Relaxed structures from a DFT study of N on O's site at the threading screw (c-type) dislocation in ZnO (P63mc)

They can include metastable forms and reference structures, such as a clean host or a free molecule. Learned potentials proposed many of the starting structures, and made any amorphous part.

The defect in the dipole's cell (NO335Zn336, charge -1), relaxed in r2SCAN:
672
Lattice="17.7143 -19.567 2.6031 20.9673 19.567 -2.603 0 0 10.4225" pbc="T T T"
O 27.641 12.131 -1.48
O 18.002 12.156 -1.355
O 24.432 12.139 -1.279
O 16.342 14.987 -1.295
O 21.211 12.142 -1.235
Zn 14.751 10.259 -1.055
O 19.568 14.978 -1.086
O 22.811 14.959 -1.061
Zn 16.395 7.491 -0.854
Zn 27.693 10.248 -0.909
Zn 26.08 7.447 -0.79
Zn 17.988 10.27 -0.774
Zn 16.338 13.053 -0.812
O 21.173 17.765 -0.766
Zn 19.606 7.455 -0.67
Zn 22.849 7.451 -0.651
Zn 21.22 10.253 -0.661
Zn 24.458 10.252 -0.709
Zn 26.08 13.046 -0.688
Zn 17.994 4.659 -0.591
Zn 24.48 4.65 -0.572
Zn 22.833 13.048 -0.566
Zn 19.589 13.06 -0.6
Zn 21.23 4.666 -0.501
Zn 17.925 15.839 -0.432
Zn 21.194 15.834 -0.344
O 35.61 1.855 -0.171
O 5.12 4.647 -0.089
Zn 27.402 -0.834 0.121
Zn 1.862 0.894 0.147
Zn 5.104 0.885 0.125
O 8.3 4.766 0.097
Zn 14.597 -0.887 0.178
Zn 8.308 0.842 0.205
Zn 37.293 0.888 0.229
O 9.767 2.117 0.182
O 32.291 1.816 0.295
O 34.053 4.653 0.29
Zn 34.022 0.853 0.425
O 9.993 7.452 0.42
Zn 16.35 -3.661 0.511
Zn 30.042 -1.304 0.502
Zn 6.724 3.66 0.519
O 11.451 -4.638 0.623
O 11.648 4.64 0.607
O 11.6 10.256 0.564
O 30.908 -4.613 0.713
O 30.827 4.654 0.709
Zn 11.543 1.535 0.757
O 13.217 7.464 0.788
Zn 27.587 -6.626 0.932
Zn 13.13 -3.582 0.859
Zn 9.829 3.914 0.934
Zn 8.281 6.573 0.863
O 29.241 7.451 0.913
O 14.81 10.284 0.927
Zn 29.066 -3.923 0.964
Zn 32.508 3.664 1.026
O 8.27 -4.609 1.101
O 29.342 1.757 1.12
O 13.45 1.99 1.081
O 27.633 4.623 1.136
O 14.841 4.695 1.134
O 16.43 7.476 1.126
O 27.627 10.247 1.07
Zn 11.564 -6.49 1.25
O 9.949 -1.711 1.211
Zn 11.542 6.52 1.22
O 26.028 7.441 1.187
O 18.013 10.303 1.204
O 16.382 13.15 1.164
Zn 30.839 -6.513 1.322
O 19.614 7.449 1.309
O 22.829 7.442 1.329
O 21.216 10.276 1.317
O 24.423 10.274 1.27
O 26.027 13.092 1.293
Zn 9.948 -9.315 1.391
O 5.081 -4.61 1.426
O 18.004 4.612 1.391
O 24.455 4.604 1.411
Zn 30.916 6.509 1.362
Zn 13.141 9.335 1.388
O 19.601 13.113 1.377
O 22.811 13.091 1.412
Zn 9.967 -3.688 1.517
O 32.429 -1.76 1.532
O 21.226 4.617 1.481
Zn 29.3 9.317 1.542
O 17.955 15.934 1.541
Zn 8.344 -6.507 1.624
O 6.694 -1.81 1.599
O 26.135 1.773 1.566
Zn 29.322 3.704 1.559
Zn 14.734 12.137 1.575
O 21.186 15.896 1.633
Zn 31.046 0.933 1.712
O 16.37 1.767 1.652
O 19.615 1.802 1.724
O 22.874 1.797 1.714
Zn 13.155 3.823 1.654
Zn 27.691 6.512 1.699
Zn 14.76 6.584 1.655
Zn 16.366 9.351 1.716
Zn 32.342 -3.777 1.81
O 3.467 -1.808 1.778
O 35.603 -1.769 1.837
Zn 26.058 9.309 1.803
Zn 27.658 12.084 1.759
Zn 17.978 6.519 1.9
Zn 24.458 6.509 1.934
Zn 19.587 9.33 1.901
Zn 22.829 9.32 1.932
Zn 17.95 12.158 1.868
Zn 16.263 14.983 1.904
Zn 6.747 -3.742 2.02
O 21.237 -0.985 2.041
N 31.161 -1.045 2
Zn 16.346 3.72 1.986
Zn 26.108 3.709 2.006
Zn 21.217 6.523 1.998
Zn 21.195 12.127 1.995
Zn 24.441 12.123 1.951
O 17.944 -0.996 2.067
O 24.547 -0.993 2.058
O 27.911 -1.025 2.103
O 1.859 0.974 2.13
O 5.123 0.979 2.113
Zn 19.546 14.932 2.143
Zn 3.487 -3.736 2.204
O 14.572 -1.053 2.213
Zn 27.802 0.93 2.181
O 8.353 1.012 2.207
O 37.275 0.98 2.212
Zn 19.597 3.73 2.16
Zn 22.85 3.724 2.16
Zn 22.808 14.912 2.167
O 19.594 -3.753 2.341
O 22.859 -3.75 2.338
Zn 8.253 -0.927 2.288
Zn 11.058 -0.639 2.266
Zn 14.651 0.954 2.277
O 26.129 -3.739 2.449
Zn 17.983 0.945 2.436
Zn 24.523 0.954 2.409
O 33.987 1.025 2.431
O 19.58 -14.92 2.474
O 21.216 -6.525 2.535
O 16.333 -3.755 2.49
Zn 1.853 -0.957 2.539
Zn 5.105 -0.963 2.468
Zn 21.244 0.948 2.451
O 6.749 3.752 2.509
Zn 21.157 17.693 2.453
O 16.318 -14.923 2.589
O 21.209 -12.121 2.614
O 19.591 -9.325 2.641
O 17.973 -6.528 2.602
O 24.472 -6.524 2.624
Zn 37.267 -0.959 2.584
Zn 33.997 -0.939 2.618
O 17.964 -12.132 2.656
O 24.425 -12.083 2.728
O 22.826 -9.305 2.665
O 11.55 1.123 2.706
O 14.724 -12.114 2.849
O 16.356 -9.336 2.766
O 14.73 -6.569 2.818
O 13.082 -3.796 2.848
Zn 16.308 -1.806 2.839
Zn 19.597 -1.827 2.769
Zn 22.884 -1.822 2.761
Zn 26.214 -1.799 2.83
Zn 3.494 1.822 2.842
O 8.35 6.565 2.839
O 26.078 -9.331 2.854
O 27.698 -6.54 2.906
O 29.336 -3.774 2.912
Zn 6.715 1.82 2.933
O 9.952 3.847 2.886
Zn 21.204 -15.893 3.024
O 13.107 -9.315 3.032
Zn 21.226 -4.615 3.028
Zn 35.692 1.82 3.043
O 32.466 3.792 3.009
O 9.996 9.317 3.014
Zn 17.973 -15.887 3.066
Zn 17.99 -4.617 3.105
Zn 24.471 -4.603 3.086
Zn 29.633 -1.827 3.121
Zn 5.102 4.631 3.131
Zn 19.598 -13.084 3.207
Zn 22.811 -13.086 3.244
O 11.483 -12.113 3.154
Zn 19.607 -7.437 3.217
Zn 22.824 -7.418 3.233
O 11.491 -6.504 3.231
Zn 9.822 1.916 3.233
O 11.604 6.493 3.202
Zn 14.75 -15.906 3.266
Zn 16.373 -13.085 3.323
Zn 17.998 -10.271 3.312
Zn 21.209 -10.259 3.266
O 30.93 -6.491 3.307
Zn 14.783 -4.667 3.314
O 30.855 6.512 3.343
Zn 24.405 -10.231 3.382
O 9.884 -9.308 3.37
Zn 16.4 -7.454 3.351
Zn 26.022 -7.446 3.422
Zn 27.624 -4.629 3.389
Zn 13.197 -1.932 3.406
Zn 8.256 4.679 3.401
O 13.211 9.29 3.368
Zn 14.775 -10.252 3.505
O 9.76 -3.838 3.487
O 29.181 3.789 3.538
Zn 34.154 4.676 3.479
O 29.245 9.315 3.523
Zn 13.156 -13.062 3.582
Zn 27.643 -10.245 3.639
O 8.245 -6.546 3.604
Zn 32.581 1.92 3.57
O 13.15 3.587 3.623
O 14.795 6.459 3.629
Zn 9.929 7.447 3.638
O 14.827 12.104 3.55
Zn 13.17 -7.443 3.653
Zn 29.247 -7.437 3.747
O 30.794 1.149 3.714
O 27.621 6.525 3.679
O 16.415 9.287 3.692
O 27.626 12.111 3.738
Zn 11.556 -10.255 3.81
Zn 11.544 -4.615 3.82
O 32.45 -3.517 3.773
O 26.023 9.316 3.782
Zn 11.544 10.259 3.797
O 18.016 12.124 3.846
Zn 30.82 -4.656 3.944
Zn 11.481 4.637 3.86
Zn 30.919 4.632 3.933
O 18.008 6.465 3.878
O 24.429 6.472 3.914
O 19.617 9.297 3.879
O 22.826 9.305 3.911
O 24.431 12.143 3.931
O 16.415 14.956 3.881
Zn 9.949 -7.45 4.019
O 6.665 -3.651 4.011
O 11.342 -1.385 3.973
O 16.383 3.644 3.964
O 26.043 3.635 3.99
O 21.22 6.481 3.976
Zn 13.127 7.436 4.035
O 21.218 12.13 3.975
O 19.604 3.673 4.137
O 22.824 3.668 4.137
Zn 29.303 7.446 4.132
O 19.6 14.953 4.125
O 22.826 14.957 4.149
O 3.444 -3.675 4.184
O 27.615 0.766 4.18
Zn 29.132 1.982 4.234
Zn 14.751 10.235 4.162
O 8.162 -0.797 4.269
O 14.634 0.837 4.277
Zn 12.801 1.724 4.335
Zn 14.7 4.608 4.326
Zn 27.683 10.23 4.311
Zn 8.265 -4.761 4.383
Zn 9.548 -2.14 4.357
O 5.035 -0.884 4.448
O 17.958 0.888 4.413
O 21.216 0.89 4.429
O 24.452 0.873 4.385
Zn 27.656 4.702 4.39
Zn 16.356 7.43 4.354
Zn 26.055 7.46 4.424
Zn 17.978 10.241 4.429
Zn 16.358 13.044 4.371
O 21.203 17.76 4.436
O 1.812 -0.897 4.519
Zn 19.591 7.438 4.536
Zn 21.213 10.242 4.548
Zn 24.448 10.258 4.502
Zn 26.077 13.054 4.524
O 33.864 -0.87 4.576
O 37.224 -0.895 4.563
Zn 17.953 4.635 4.622
Zn 24.464 4.636 4.634
Zn 22.837 7.443 4.56
Zn 19.591 13.038 4.608
Zn 22.832 13.047 4.645
Zn 5.088 -4.654 4.651
O 22.906 -1.877 4.742
Zn 21.215 4.649 4.707
O 16.367 -1.875 4.827
O 19.623 -1.874 4.75
O 26.261 -1.875 4.818
Zn 32.083 -1.829 4.814
Zn 26.106 1.837 4.834
O 3.501 1.866 4.824
Zn 16.264 1.852 4.783
Zn 17.961 15.815 4.773
Zn 6.66 -1.875 4.919
O 6.801 1.856 4.917
Zn 19.583 1.868 4.941
Zn 22.848 1.862 4.941
Zn 21.21 15.831 4.862
O 17.963 -15.819 5.046
O 21.213 -15.822 5.005
O 21.248 -4.644 5.01
Zn 3.444 -1.882 5.013
Zn 35.556 -1.861 5.012
O 35.645 1.859 5.032
O 17.983 -4.645 5.085
O 24.536 -4.638 5.075
O 29.823 -1.841 5.099
O 5.144 4.635 5.114
O 14.722 -15.818 5.245
O 19.6 -13.038 5.186
O 22.837 -13.031 5.224
O 21.225 -10.234 5.246
O 19.609 -7.439 5.197
O 22.862 -7.425 5.214
Zn 24.564 -0.915 5.23
Zn 27.978 -0.925 5.231
O 10.127 1.876 5.164
O 16.353 -13.034 5.303
O 17.991 -10.254 5.291
O 16.388 -7.479 5.329
O 14.797 -4.765 5.294
Zn 18.004 -0.893 5.283
Zn 21.264 -0.907 5.256
Zn 5.137 0.886 5.34
O 24.46 -10.221 5.359
O 26.113 -7.441 5.397
O 27.818 -4.633 5.359
O 13.329 -2.117 5.38
Zn 14.795 -0.848 5.395
Zn 1.875 0.894 5.359
Zn 8.478 0.881 5.411
Zn 37.311 0.884 5.44
O 8.403 4.644 5.371
Zn 17.962 -17.74 5.489
O 14.737 -10.228 5.485
O 32.594 2.076 5.547
O 34.119 4.748 5.463
O 13.122 -13.003 5.558
O 13.104 -7.448 5.637
Zn 19.624 -3.675 5.571
Zn 22.875 -3.679 5.561
O 10.004 7.435 5.618
Zn 19.599 -14.939 5.705
O 29.358 -7.455 5.725
Zn 16.38 -3.661 5.701
Zn 26.128 -3.656 5.702
Zn 34.096 0.827 5.659
Zn 6.74 3.656 5.748
Zn 16.382 -14.934 5.824
Zn 21.21 -12.113 5.845
O 11.498 -10.248 5.791
Zn 18.006 -6.474 5.827
Zn 21.227 -6.471 5.766
O 11.447 -4.635 5.819
O 11.634 4.637 5.833
O 11.601 10.235 5.776
Zn 18.001 -12.129 5.889
Zn 19.61 -9.293 5.871
Zn 22.82 -9.276 5.9
Zn 24.46 -6.462 5.853
O 31.063 -4.667 5.918
O 30.819 4.645 5.933
Zn 24.403 -12.092 5.971
Zn 16.409 -9.325 6
O 9.877 -7.453 6.003
Zn 29.384 -3.609 6.021
Zn 11.553 -1.533 5.964
O 13.205 7.438 6.012
Zn 14.792 -12.104 6.073
Zn 26.047 -9.295 6.08
Zn 14.818 -6.568 6.068
Zn 27.685 -6.474 6.104
Zn 13.27 -3.912 6.134
Zn 30.886 1.518 6.096
Zn 9.957 3.582 6.078
Zn 8.332 6.488 6.056
O 29.235 7.476 6.115
O 14.811 10.254 6.14
O 29.036 1.944 6.247
Zn 13.168 -9.316 6.261
O 9.643 -1.987 6.299
Zn 32.608 3.887 6.32
O 14.816 4.612 6.299
O 16.412 7.442 6.331
O 27.644 10.291 6.29
Zn 11.563 -12.12 6.391
Zn 11.554 -6.514 6.433
O 8.252 -4.687 6.359
O 13.141 1.713 6.406
O 27.597 4.691 6.37
O 26.018 7.478 6.403
O 18.024 10.255 6.408
O 16.437 13.046 6.354
Zn 11.526 6.49 6.457
O 19.617 7.439 6.517
O 22.828 7.448 6.539
O 21.224 10.27 6.528
O 24.428 10.29 6.481
O 26.047 13.11 6.504
Zn 9.951 -9.325 6.599
Zn 30.863 -6.506 6.581
O 5.084 -4.602 6.632
O 17.998 4.617 6.606
O 24.439 4.62 6.615
Zn 30.905 6.531 6.55
Zn 13.141 9.311 6.598
O 19.622 13.089 6.589
O 22.829 13.094 6.624
Zn 13.123 3.689 6.717
O 21.222 4.622 6.688
O 32.504 -1.752 6.777
O 16.39 1.81 6.78
O 26.082 1.776 6.82
Zn 14.746 6.507 6.828
Zn 29.307 9.34 6.754
Zn 14.75 12.112 6.767
O 18.011 15.905 6.76
O 21.222 15.895 6.843
Zn 8.334 -6.579 6.872
Zn 9.943 -3.82 6.871
O 6.726 -1.766 6.893
O 19.608 1.811 6.924
O 22.846 1.809 6.924
Zn 29.264 3.802 6.865
Zn 27.68 6.573 6.929
Zn 16.365 9.317 6.917
Zn 32.453 -3.74 6.998
O 3.481 -1.803 6.996
O 35.694 -1.806 6.999
Zn 26.071 9.347 7.018
Zn 17.976 6.522 7.109
Zn 24.46 6.52 7.143
Zn 19.605 9.313 7.114
Zn 22.842 9.324 7.142
Zn 17.996 12.093 7.086
Zn 16.407 14.825 7.146
Zn 6.749 -3.72 7.221
O 27.83 -1.079 7.246
O 21.235 -0.981 7.24
O 24.497 -0.995 7.217
Zn 16.342 3.74 7.207
Zn 26.086 3.717 7.203
Zn 21.221 6.523 7.208
Zn 21.223 12.117 7.207
Zn 24.465 12.138 7.162
O 17.971 -0.985 7.272
O 1.873 0.977 7.342
O 5.151 0.992 7.325
Zn 3.496 -3.732 7.421
O 14.745 -1.012 7.397
Zn 27.754 0.915 7.407
O 8.517 1.048 7.447
O 37.287 0.978 7.427
Zn 19.596 3.734 7.362
Zn 22.844 3.731 7.369
Zn 19.605 14.903 7.354
Zn 22.845 14.915 7.379
O 17.944 -17.698 7.472
O 22.865 -3.762 7.543
Zn 8.452 -0.96 7.51
Zn 12.027 0.651 7.466
Zn 14.835 0.927 7.478
O 19.608 -3.752 7.553
Zn 31.334 -0.581 7.635
Zn 24.471 0.94 7.614
Zn 17.983 0.956 7.63
O 19.593 -14.923 7.686
O 21.223 -6.535 7.744
O 16.351 -3.753 7.692
O 26.126 -3.78 7.683
Zn 5.119 -0.949 7.693
Zn 21.226 0.948 7.656
O 34.026 0.972 7.665
O 6.76 3.749 7.727
Zn 21.221 17.686 7.673
O 16.338 -14.915 7.805
O 21.222 -12.131 7.825
O 17.983 -6.531 7.809
O 24.468 -6.544 7.831
Zn 1.869 -0.954 7.753
Zn 34.153 -0.977 7.794
Zn 37.314 -0.961 7.791
O 17.976 -12.13 7.868
O 24.461 -12.137 7.946
O 19.6 -9.329 7.851
O 22.837 -9.329 7.877
O 11.549 -1.115 7.907
O 16.37 -9.325 7.978
O 14.751 -6.558 8.046
O 29.357 -3.922 7.994
Zn 19.61 -1.826 7.982
Zn 22.861 -1.833 7.963
Zn 26.091 -1.828 7.991
Zn 3.514 1.826 8.047
O 8.36 6.563 8.032
O 14.754 -12.078 8.053
O 26.077 -9.362 8.055
O 27.694 -6.612 8.073
O 13.145 -3.843 8.087
Zn 16.386 -1.821 8.111
O 30.84 1.16 8.112
Zn 6.789 1.802 8.083
O 10.009 3.795 8.067
Zn 21.219 -15.894 8.234
O 13.111 -9.304 8.242
Zn 21.234 -4.626 8.24
O 9.984 9.302 8.226
Zn 17.984 -15.889 8.278
Zn 18.007 -4.623 8.306
Zn 24.459 -4.631 8.314
Zn 35.708 1.823 8.263
O 32.49 3.79 8.284
Zn 19.607 -13.088 8.42
O 11.489 -12.097 8.374
Zn 19.614 -7.443 8.429
Zn 22.826 -7.44 8.446
O 11.492 -6.485 8.417
Zn 29.067 -2.055 8.391
Zn 13.276 -1.911 8.425
Zn 5.111 4.615 8.353
O 11.604 6.503 8.438
Zn 14.758 -15.896 8.457
Zn 16.382 -13.078 8.534
Zn 22.822 -13.1 8.457
Zn 18.006 -10.272 8.528
Zn 21.214 -10.268 8.478
Zn 8.312 4.665 8.539
O 30.847 6.506 8.532
Zn 24.417 -10.274 8.585
O 9.888 -9.28 8.581
Zn 16.419 -7.452 8.578
Zn 26.02 -7.477 8.616
O 30.927 -6.515 8.561
Zn 14.845 -4.67 8.599
Zn 27.642 -4.713 8.558
Zn 9.892 1.931 8.628
O 13.216 9.307 8.579
Zn 14.786 -10.226 8.721
Zn 32.563 1.889 8.717
O 13.328 3.838 8.688
Zn 34.189 4.676 8.74
O 29.248 9.311 8.733
O 14.818 12.133 8.75
Zn 13.193 -12.994 8.803
Zn 27.642 -10.267 8.845
O 8.299 -6.45 8.848
O 9.946 -3.579 8.841
O 29.251 3.635 8.838
O 14.846 6.549 8.809
Zn 13.171 -7.43 8.854
O 27.648 6.487 8.905
Zn 9.923 7.434 8.859
O 16.426 9.335 8.898
Zn 11.556 -10.234 9.025
Zn 29.239 -7.457 8.963
O 32.607 -3.782 8.967
Zn 11.547 4.616 9.031
O 26.037 9.31 8.996
Zn 11.535 10.233 9.006
Zn 11.617 -4.628 9.071
Zn 30.829 -4.634 9.138
O 18.022 6.486 9.091
O 24.439 6.482 9.123
O 19.619 9.314 9.095
O 22.829 9.312 9.122
O 6.707 -3.642 9.2
O 30.855 -1.491 9.206
O 11.745 1.383 9.181
O 16.418 3.651 9.197
O 26.049 3.657 9.185
Zn 30.927 4.647 9.158
O 21.228 6.494 9.188
Zn 13.144 7.449 9.227
Zn 9.968 -7.427 9.252
O 19.628 3.681 9.343
O 22.838 3.687 9.348
O 3.48 -3.673 9.4
O 27.703 0.796 9.416
Zn 29.313 7.446 9.358
O 8.466 -0.842 9.51
O 14.915 0.794 9.46
Zn 29.451 1.781 9.532
Zn 6.736 -7.422 9.569
Zn 8.397 -4.601 9.55
Zn 10.314 -1.722 9.562
O 18.036 0.879 9.611
O 21.238 0.894 9.638
O 24.459 0.893 9.597
Zn 13.536 2.142 9.558
Zn 27.71 4.64 9.584
Zn 14.823 4.762 9.581
O 1.867 -0.899 9.734
O 5.132 -0.893 9.671
O 34.082 -0.892 9.785
O 37.301 -0.894 9.774
Zn 5.141 -4.633 9.864
Zn 32.575 -2.082 9.902
O 22.78 -1.889 9.945
Zn 6.836 -1.852 10.024
O 19.554 -1.878 9.965
O 25.901 -1.904 9.967
O 3.481 1.869 10.03
Zn 26.128 1.872 9.996
O 16.271 -1.863 10.097
O 6.731 1.872 10.073
Zn 16.421 1.873 10.1
O 21.217 -15.819 10.213
O 21.2 -4.655 10.22
Zn 3.516 -1.875 10.217
Zn 19.626 1.885 10.163
Zn 22.856 1.888 10.153
O 17.966 -15.818 10.259
O 24.447 -4.674 10.292
O 17.938 -4.644 10.29
O 28.617 -2.338 10.274
Zn 35.704 -1.906 10.279
O 14.719 -15.822 10.444
O 19.59 -13.036 10.398
O 22.826 -13.049 10.436
O 19.579 -7.441 10.409
O 22.824 -7.445 10.424
O 12.941 -1.88 10.357
O 16.345 -13.033 10.515
O 17.968 -10.242 10.506
O 21.205 -10.243 10.457
O 27.596 -4.86 10.532
Zn 17.937 -0.89 10.505
Zn 21.175 -0.894 10.48
Zn 24.347 -0.866 10.499
O 24.428 -10.258 10.561
O 26.031 -7.528 10.594
O 16.34 -7.44 10.554
O 14.681 -4.648 10.57
Zn 17.974 -17.739 10.701
O 14.727 -10.225 10.7
O 13.122 -13.014 10.782
O 13.084 -7.441 10.835
Zn 19.585 -3.679 10.783
Zn 22.82 -3.684 10.778
Zn 19.603 -14.938 10.916
O 29.32 -7.477 10.948
Zn 26.049 -3.675 10.874
Zn 16.381 -14.935 11.028
O 11.493 -10.246 11.003
Zn 17.983 -6.47 11.046
Zn 21.202 -6.479 10.978
Zn 17.992 -12.121 11.099
Zn 21.206 -12.121 11.057
Zn 19.596 -9.295 11.084
Zn 22.805 -9.293 11.108
Zn 24.425 -6.489 11.063
Zn 24.402 -12.126 11.172
Zn 16.387 -9.296 11.212
O 9.885 -7.44 11.229
Zn 14.791 -12.098 11.294
Zn 26.011 -9.361 11.297
Zn 14.758 -6.488 11.265
Zn 13.16 -9.301 11.474
Zn 11.555 -12.12 11.596
O 17.931 -17.698 12.684
